Relaxed structures from a DFT study of interstitial O near the interface of amorphous Al2O3 on amorphous InGaZnO4

They can include metastable forms and reference structures, such as a clean host or a free molecule. Learned potentials proposed many of the starting structures, and made any amorphous part.

A periodic cell (Al104Ga40In40O317Zn40, charge -2), relaxed in HSE06:
541
Lattice="11 11 0 -11 11 0 0 0 25.6374" pbc="T T T"
O -3.412 9.46 0.236
O 7.587 9.46 0.219
O 0.271 20.899 0.213
Ga -2.675 3.737 0.293
O 0.275 9.908 0.254
Ga -2.694 14.744 0.306
In 2.596 3.939 0.46
In 2.594 14.951 0.5
O -5.282 7.189 0.646
O 5.713 7.184 0.64
Zn -4.138 11.206 0.624
Zn 6.921 11.224 0.661
Zn -7.424 11.531 0.665
Zn 3.572 11.543 0.69
In -1.58 20.072 1.042
Ga -5.301 5.309 1.078
O -2 5.313 1.062
In -0.029 6.124 1.144
In -7.408 7.525 1.062
In 3.593 7.511 1.061
O 1.41 7.703 1.116
In -1.585 9.079 1.08
Ga -5.306 16.294 1.061
O -2.013 16.322 1.074
In -0.04 17.133 1.146
O 1.397 18.704 1.101
O -5.149 14.214 1.167
O 5.846 14.226 1.179
O 3.842 5.389 1.26
O 3.845 16.404 1.292
O -1.904 2.675 1.61
Zn 0.005 2.867 1.6
O -7.662 9.776 1.552
O 3.353 9.803 1.589
O -7.944 13.207 1.614
O 3.067 13.211 1.645
O -1.926 13.683 1.625
Zn -0.02 13.883 1.633
O 0.392 0.938 1.709
Zn -9.535 9.642 1.814
Zn 1.477 9.633 1.836
O 0.383 11.957 1.751
O 0.927 4.455 2.166
O -5.315 11.29 2.212
O 0.913 15.47 2.188
O 5.803 11.29 2.314
O -1.34 7.511 2.523
O 8.812 10.556 2.48
O -1.329 18.525 2.505
O -2.168 10.517 2.573
Ga -5.189 13.074 2.555
Ga 5.819 13.109 2.573
O -4.617 16.553 2.849
O -4.604 5.568 2.865
Zn -2.553 5.777 2.913
Zn -2.554 16.779 2.928
O -6.66 7.707 3.071
O 4.304 7.692 3.066
Ga -0.605 11.286 3.137
Ga 10.377 11.288 3.083
In -6.692 9.89 3.421
Ga -8.141 13.015 3.416
Ga 2.851 13.014 3.442
Zn -2.133 2.852 3.519
O 0.425 9.697 3.496
In 4.277 9.87 3.474
Zn -2.159 13.812 3.541
O 0.416 20.72 3.478
O 1.085 6.696 3.668
O 1.089 17.717 3.697
O -3.835 12.955 3.794
O 7.181 13.04 3.804
Ga 1.366 4.853 3.941
O -6.383 13.645 3.875
O 4.607 13.662 3.881
Ga -0.235 18.969 3.934
Ga -0.242 7.939 3.95
Zn -5.981 15.649 3.982
Zn 5.003 15.69 3.993
Ga 1.341 15.87 3.97
In 7.391 10.911 4.135
O -8.092 11.33 4.075
O 2.899 11.334 4.125
O -1.714 4.553 4.255
Zn 2.893 7.098 4.257
In 6.021 7.319 4.275
In -4.943 7.359 4.31
In -3.511 10.898 4.277
O -1.72 15.52 4.259
Zn 2.923 18.102 4.254
O 1.65 2.987 4.352
O -4.925 9.424 4.368
O 6.046 9.378 4.385
O 1.639 13.993 4.367
O -0.877 1.453 4.482
O 3.226 5.165 4.538
O -0.906 12.433 4.536
O 3.201 16.162 4.552
Zn 1.611 10.146 5.037
Zn -9.373 10.181 5.023
O -3.1 17.902 4.987
O -3.091 6.928 5.073
O -8.021 8.829 5.09
O 2.985 8.808 5.122
O 8.748 10.096 5.519
Ga -5.321 13.382 5.537
Ga 5.672 13.4 5.519
O -4.809 15.17 5.515
O 6.155 15.196 5.536
Zn 0.125 2.957 5.674
O -0.339 8.082 5.736
O -2.204 10.1 5.699
Zn 0.086 13.905 5.656
O -0.388 19.113 5.718
O 0.855 4.904 5.841
O 6.549 11.872 5.927
O 0.818 15.9 5.87
In -2.75 5.01 5.966
O -4.393 11.9 6.016
In -2.759 16.016 5.951
O -5.98 6.834 6.084
O 5.064 6.818 6.109
In 2.776 4.04 6.35
In 2.746 15.005 6.35
In 9.771 11.554 6.52
O -6.903 13.337 6.562
O 4.096 13.29 6.568
In -2.349 19.243 6.56
Zn 0.291 6.511 6.727
In -2.275 8.216 6.693
O -10.18 10.748 6.709
O 0.87 10.709 6.749
Zn 0.279 17.556 6.711
In -1.187 11.508 6.776
In -7.134 8.326 6.902
In 3.879 8.269 6.936
O -1.291 2.616 7.03
Zn 2.706 11.91 7.092
Zn -8.288 11.952 7.116
O -1.301 13.6 7.082
O 1.466 2.571 7.201
O 1.446 13.521 7.177
O -6.884 10.422 7.272
O 4.152 10.37 7.274
O -1.576 6.239 7.376
Zn -5.373 16.4 7.402
Zn 5.594 16.38 7.361
O -1.615 17.331 7.353
O 1.773 7.638 7.607
O 1.699 18.72 7.602
In -4.587 10.831 7.744
In 6.361 10.827 7.665
O -3.579 4.429 7.782
O -3.985 8.796 7.794
O 7.033 8.816 7.771
O -3.577 15.488 7.785
Ga 0.83 9.239 7.901
Ga 0.811 20.339 7.936
O 3.957 4.524 7.984
O 3.944 15.466 7.966
O 8.422 11.437 8.173
O -2.573 11.435 8.39
O -0.868 8.893 8.502
In -2.954 13.606 8.535
In 8.058 13.567 8.522
Ga 4.37 13.706 8.55
O 6.047 12.892 8.646
O -4.97 12.997 8.63
Ga -6.658 13.763 8.573
O -0.877 20.096 8.658
In 0.215 3.058 8.83
In 0.221 14.055 8.811
Zn -2.467 5.504 9.039
O -6.842 8.334 8.969
O 4.198 8.328 9.027
Zn -2.465 16.592 9.006
O 3.303 12.138 9.079
O -7.711 12.221 9.087
O -5.135 6.056 9.234
Ga -7.142 10.232 9.164
Ga 3.871 10.214 9.161
O 5.908 6.13 9.29
O 1.958 9.74 9.339
O -9.039 9.811 9.356
O -0.071 12.07 9.424
O -0.036 1.109 9.511
Zn 2.209 7.581 9.6
In -4.742 8.087 9.6
In 6.284 8.172 9.628
O -1.567 14.885 9.622
Zn 2.253 18.593 9.561
O -1.595 3.788 9.663
O -5.367 10.483 9.739
O 5.686 10.388 9.765
In 9.358 10.989 10.037
O 1.616 14.922 10.033
O 1.555 4.028 10.052
Ga -1.073 7.961 10.124
Zn 1.63 11.511 10.07
Zn -9.326 11.563 10.146
O -2.686 7.049 10.211
O -2.7 18.149 10.212
Ga -1.016 18.97 10.176
Ga 4.676 5.353 10.394
In -1.638 11.231 10.449
O 4.445 14.414 10.359
O -6.586 14.503 10.405
Ga 4.666 16.273 10.365
O 0.464 17.959 10.407
O 0.444 7.007 10.477
Zn -4.984 12.331 10.504
Zn 6.099 12.237 10.561
O 8.044 12.54 10.602
O -3.046 12.759 10.63
O 3.181 17.401 10.738
O 3.205 6.478 10.784
Ga 2.744 3.166 11.221
Ga 2.804 14.034 11.204
O -1.27 9.402 11.324
O -1.264 20.429 11.34
O -5.132 8.398 11.632
In 1.187 16.376 11.646
In 1.026 5.414 11.722
O 2.108 12.407 11.666
O -8.889 12.527 11.704
In -1.893 14.104 11.704
In -1.885 2.903 11.785
O -7.608 9.354 11.829
O 3.306 9.371 11.913
O -5.621 5.876 12.025
O 5.407 5.996 12.044
Zn -3.578 6.388 12.032
Ga -6.768 7.502 11.966
Ga 4.185 7.573 12.002
O 5.851 8.54 11.984
Zn -3.522 17.455 11.982
O -5.777 12.151 12.194
O 5.186 12.227 12.232
O -0.109 3.718 12.332
Zn -5.855 10.19 12.292
O -0.08 14.705 12.282
O -2.914 4.61 12.438
O -2.9 15.739 12.423
Zn 4.897 10.36 12.473
O -0.947 12.049 12.514
O 2.715 4.377 12.582
O 2.784 15.243 12.551
O -0.915 1.097 12.777
Ga 0.863 12.238 12.996
Ga 0.905 1.289 13.059
O -2.765 7.834 13.224
Ga -1.267 8.961 13.153
O -2.742 18.876 13.236
Ga -1.227 20.03 13.162
Ga -8.719 9.1 13.286
Ga 2.194 9.071 13.387
O 3.145 18.304 13.435
O 0.495 19.314 13.442
Zn 4.267 5.023 13.463
O 3.246 7.347 13.549
Ga -5.143 13.147 13.546
Zn 4.312 15.913 13.468
O 0.445 8.277 13.565
O -3.271 13.308 13.577
O 0.488 16.642 13.65
Ga 5.885 13.046 13.69
O 7.737 13.191 13.713
O 0.341 5.684 13.777
Ga 6.638 8.504 13.806
O 1.441 10.742 13.91
O -9.468 10.759 13.864
O -4.826 10.089 14.02
O 5.836 14.835 14.016
O -5.181 14.928 13.963
Al -3.308 15.159 14.033
Al -0.003 4.002 14.133
Al -3.308 4.089 14.079
O 6.176 10.243 14.11
Al 0.018 15.007 14.088
Ga -4.134 8.405 14.319
O 0.881 13.461 14.311
O 0.953 2.521 14.372
O -1.542 10.067 14.598
O 9.494 9.998 14.684
In -1.826 12.185 14.676
Al 0.596 18.011 14.662
In 9.261 12.135 14.798
O -1.64 14.783 14.826
O -1.619 3.686 14.888
Al 0.439 7.021 14.861
O -5.503 7.402 14.965
O -3.559 16.641 15.049
O -3.554 5.572 15.087
O -7.893 9.211 15.061
O 3.018 9.233 15.147
O -5.916 12.528 15.149
Al -7.374 7.456 15.248
O 5.71 7.648 15.24
O 4.101 5.727 15.411
Al 3.58 7.52 15.367
O 5.269 12.488 15.388
O 4.033 16.609 15.376
Al -5.043 11.049 15.473
Al -9.047 10.432 15.586
Al 1.841 10.444 15.664
Al 6.138 10.985 15.712
O 1.931 17.764 15.73
O -0.828 18.259 15.664
O 3.04 3.427 15.844
O 1.906 6.768 15.77
O 2.992 14.357 15.848
Al -5.232 5.784 15.869
O -0.965 7.404 15.881
Al -5.183 16.729 15.86
O -3.168 8.307 16.005
O -3.476 11.637 15.95
O 0.607 15.237 16.029
Al 1.403 2.512 16.107
O 0.641 4.26 16.113
Al 2.405 5.059 16.114
Al 1.335 13.484 16.07
Al 2.404 16.029 16.072
Al -2.401 17.522 16.104
Al -1.164 20 16.147
Al -2.555 6.539 16.242
Al -1.28 9.243 16.187
O 7.779 11.385 16.23
O -8.751 11.975 16.3
O 2.186 11.978 16.34
Al -6.418 13.788 16.349
O 8.163 8.287 16.392
O -0.564 12.84 16.384
Al 4.55 13.8 16.436
O 0.52 20.651 16.359
O -0.455 1.862 16.537
O 0.444 9.691 16.486
Al -1.191 3.564 16.713
O -5.435 9.878 16.748
Al -1.229 14.525 16.668
O -5.223 15.093 16.741
O 5.506 9.785 16.827
O 5.697 15.132 16.808
Al 6.484 8.253 16.943
O -1.999 5.123 17.229
O -2.113 16.117 17.19
O -7.071 7.625 17.253
O 3.967 7.677 17.308
Al -3.824 9.32 17.289
O -2.883 13.739 17.3
O 8.061 13.841 17.292
O -4.162 6.278 17.374
O -4.369 17.436 17.369
O -2.282 10.13 17.471
Al -3.735 4.384 17.62
Al -3.707 15.217 17.638
O -8.184 10.141 17.71
Al -2.921 11.973 17.679
Al -6.72 9.236 17.785
O 2.736 10.186 17.785
Al 7.885 12.186 17.8
O -6.609 12.888 17.846
O 2.472 16.208 17.844
O 2.531 5.193 17.881
Al 4.18 9.32 17.885
O 4.263 12.942 17.946
Al 1.063 20.581 18.049
O 1.589 2.558 18.064
Al -8.296 12.025 18.108
O 1.499 13.59 18.075
Al 1.026 9.576 18.202
Al 2.599 12.057 18.174
Al 2.725 17.873 18.301
Al 2.787 6.846 18.364
O -0.635 3.497 18.534
O -0.663 14.548 18.495
O -0.825 20.096 18.477
Al -0.088 1.763 18.592
O 1.456 7.906 18.597
O -4.412 11.41 18.634
Al 1.136 15.318 18.648
O 1.373 18.952 18.578
Al 1.171 4.275 18.673
O 6.713 8.512 18.733
O 6.477 11.554 18.67
O 9.326 11.806 18.748
O -4.199 8.544 18.785
O -10.108 11.178 18.818
Al -0.097 12.849 18.802
O -0.576 9.094 18.911
O 0.894 11.259 18.894
O 0.11 16.767 18.903
O 0.164 5.72 18.988
O -1.653 12.011 18.974
Al -3.776 6.797 19.09
Al -3.807 17.79 19.129
Al -1.526 5.045 19.209
Al -1.55 16.062 19.194
O -2.027 6.846 19.271
O -3.546 15.751 19.319
O -2.066 17.847 19.297
Al -0.308 18.455 19.253
O -3.506 4.722 19.368
Al -0.232 7.418 19.352
Al -5.783 12.472 19.395
Al 5.097 12.524 19.484
O -6.407 9.326 19.626
Al 9.487 10.288 19.619
Al -1.52 10.369 19.644
O 4.552 9.354 19.671
Al 6.378 9.989 19.805
O -7.58 11.89 19.826
Al -4.6 9.968 19.915
O 3.353 11.902 19.928
O 3.474 17.74 19.915
O 3.527 6.706 19.966
O -5.022 6.417 20.32
O 1.893 15.264 20.349
O 0.481 1.893 20.43
O 1.933 4.207 20.36
O 5.992 6.4 20.384
O -4.965 13.789 20.412
O 8.007 10.161 20.495
O 0.498 12.956 20.537
O 5.963 13.823 20.467
O -2.975 10.158 20.561
Al -6.147 7.766 20.725
Al -10.031 11.181 20.697
Al 4.874 7.769 20.761
O -8.908 9.767 20.841
Al 0.953 11.214 20.777
Al -4.818 15.618 20.779
Al 6.19 15.648 20.765
O 2.042 9.758 20.878
Al -7.228 10.485 20.892
O -5.395 11.369 20.877
O 5.59 11.369 20.905
O -1.234 15.723 20.93
O -1.233 4.718 20.963
Al 3.735 10.468 20.963
Al 2.964 16.5 21.044
O 0.096 18.501 20.988
Al 2.987 5.452 21.069
O 0.119 7.436 21.09
O -0.549 21.341 21.056
O -0.608 10.485 21.162
Al 1.327 2.967 21.469
O -4.798 8.801 21.504
O 6.207 8.801 21.488
Al 1.353 14.047 21.518
O 4.417 4.547 21.635
O 4.386 15.609 21.649
Al 0.087 5.743 21.834
Al 1.668 8.161 21.803
Al -4.359 12.672 21.79
Al 6.59 12.687 21.805
Al 0.049 16.801 21.782
Al 1.671 19.173 21.752
O -7.382 8.204 21.997
O 3.62 8.258 22.01
Al 7.608 9.632 22.128
O 1.815 17.294 22.126
O 1.872 6.253 22.17
Al -3.36 9.605 22.171
O 8.258 13.345 22.236
O -3.806 4.864 22.308
O -2.711 13.354 22.256
O -3.795 15.845 22.304
Al -2.133 4.184 22.388
Al -2.106 15.198 22.389
O -10.001 11.452 22.517
O -8.285 13.417 22.492
O 2.716 13.483 22.549
O 0.47 3.951 22.626
O 1.033 11.462 22.591
O 0.439 15.004 22.646
O -7.122 10.909 22.715
O 3.879 10.943 22.77
Al -0.382 10.252 22.902
Al -6.833 14.332 22.893
Al 4.173 14.401 22.926
Al -0.387 21.227 22.851
O -1.915 9.056 23.037
O 9.068 9.075 22.98
O -3.973 11.106 23.012
O 7.028 11.12 23.022
O -1.171 5.901 23.139
O -5.361 13.383 23.1
O 5.624 13.41 23.137
O -1.211 16.947 23.071
O 0.777 8.856 23.301
Al -8.523 11.814 23.286
Al 2.495 11.87 23.341
O 0.775 19.851 23.26
O -5.941 6.457 23.63
O 5.054 6.468 23.592
Al -6.834 7.916 23.625
Al 4.162 7.928 23.632
Al -4.401 5.756 23.722
Al -5.632 10.832 23.682
Al 5.373 10.844 23.724
Al -4.409 16.756 23.701
Al -1.683 7.438 23.781
Al 8.678 12.688 23.846
Al -1.712 18.463 23.751
Al -2.293 12.717 23.869
O -1.685 3.515 24.186
O -3.39 7.152 24.199
O -5.618 9.135 24.242
O 5.378 9.141 24.249
O -1 11.534 24.213
O 9.992 11.515 24.156
O -1.676 14.545 24.211
O -3.405 18.159 24.187
Al 0.096 3.918 24.311
Al 0.108 14.925 24.336
O -6.918 14.469 24.656
O 4.084 14.497 24.694
O 2.849 8.056 24.767
O 2.845 19.047 24.751
O -8.845 11.513 24.948
Al 1.057 8.398 25.025
O 2.159 11.54 24.997
Al -5.27 13.642 25.002
Al 5.728 13.653 25.028
Al 1.056 19.387 24.996
O -4.29 4.603 25.107
O -4.302 15.608 25.094
O 1.009 5.108 25.21
Al -4.426 8.212 25.184
Al 6.568 8.212 25.183
O -5.811 11.814 25.161
O 5.205 11.817 25.215
O 7.511 12.95 25.182
O -3.493 12.957 25.174
O 1.014 16.124 25.225
O -0.724 18.657 25.213
O 0.575 2.551 25.312
O -0.715 7.658 25.253
O 0.582 13.568 25.349
Al 0.444 0.727 25.472
Al 0.444 11.741 25.514
